Relaxed crystal structures

Sr3Zn4Al2 (C2/m), relaxed in r2SCAN:
{"group": "C2/m", "cell": {"a": 11.683, "b": 4.548, "c": 8.912, "beta": 108.25}, "sites": [["Sr", "2a", 0, 0, 0], ["Sr", "4i", 0.374, 0, 0.3105], ["Zn", "4i", 0.1071, 0, 0.4244], ["Zn", "4i", 0.2735, 0, 0.9335], ["Al", "4i", 0.3305, 0, 0.6695]]}

Sr3Zn4Al2 (C2/m), relaxed in PBEsol:
{"group": "C2/m", "cell": {"a": 11.426, "b": 4.542, "c": 8.776, "beta": 108.31}, "sites": [["Sr", "2a", 0, 0, 0], ["Sr", "4i", 0.3713, 0, 0.3078], ["Zn", "4i", 0.0984, 0, 0.4271], ["Zn", "4i", 0.2726, 0, 0.9315], ["Al", "4i", 0.3302, 0, 0.6641]]}

Cu4Au3Al2 (P-1), relaxed in r2SCAN:
{"group": "P-1", "cell": {"a": 4.527, "b": 4.767, "c": 7.021, "alpha": 72.42, "beta": 77.53, "gamma": 62}, "sites": [["Cu", "2i", 0.1116, 0.7747, 0.6624], ["Cu", "2i", 0.3218, 0.3596, 0.9961], ["Au", "1a", 0, 0, 0], ["Au", "2i", 0.449, 0.1268, 0.6703], ["Al", "2i", 0.2309, 0.54, 0.3242]]}

Li3Cu4Al2 (P-3m1), relaxed in r2SCAN:
{"group": "P-3m1", "cell": {"a": 4.128, "c": 7.748}, "sites": [["Li", "1a", 0, 0, 0], ["Li", "2d", "1/3", "2/3", 0.4375], ["Cu", "2c", 0, 0, 0.3277], ["Cu", "2d", "1/3", "2/3", 0.1135], ["Al", "2d", "1/3", "2/3", 0.7884]]}

Mg3Cu4Al2 (C2/m), relaxed in r2SCAN:
{"group": "C2/m", "cell": {"a": 8.721, "b": 5.057, "c": 12.195, "beta": 90.6}, "sites": [["Mg", "4i", 0.1633, 0, 0.2175], ["Mg", "4i", 0.1661, 0, 0.46], ["Mg", "4i", 0.4939, 0, 0.1298], ["Cu", "4e", 0.25, 0.25, 0], ["Cu", "4i", 0.3362, 0, 0.6635], ["Cu", "8j", 0.0853, 0.2497, 0.6648], ["Al", "2a", 0, 0, 0], ["Al", "2d", 0, 0.5, 0.5], ["Al", "4i", 0.1772, 0, 0.8276]]}

Mg3Ni4Al2 (P-3m1), relaxed in r2SCAN:
{"group": "P-3m1", "cell": {"a": 4.164, "c": 7.99}, "sites": [["Mg", "1a", 0, 0, 0], ["Mg", "2d", "1/3", "2/3", 0.4227], ["Ni", "2c", 0, 0, 0.3187], ["Ni", "2d", "1/3", "2/3", 0.1082], ["Al", "2d", "1/3", "2/3", 0.7944]]}
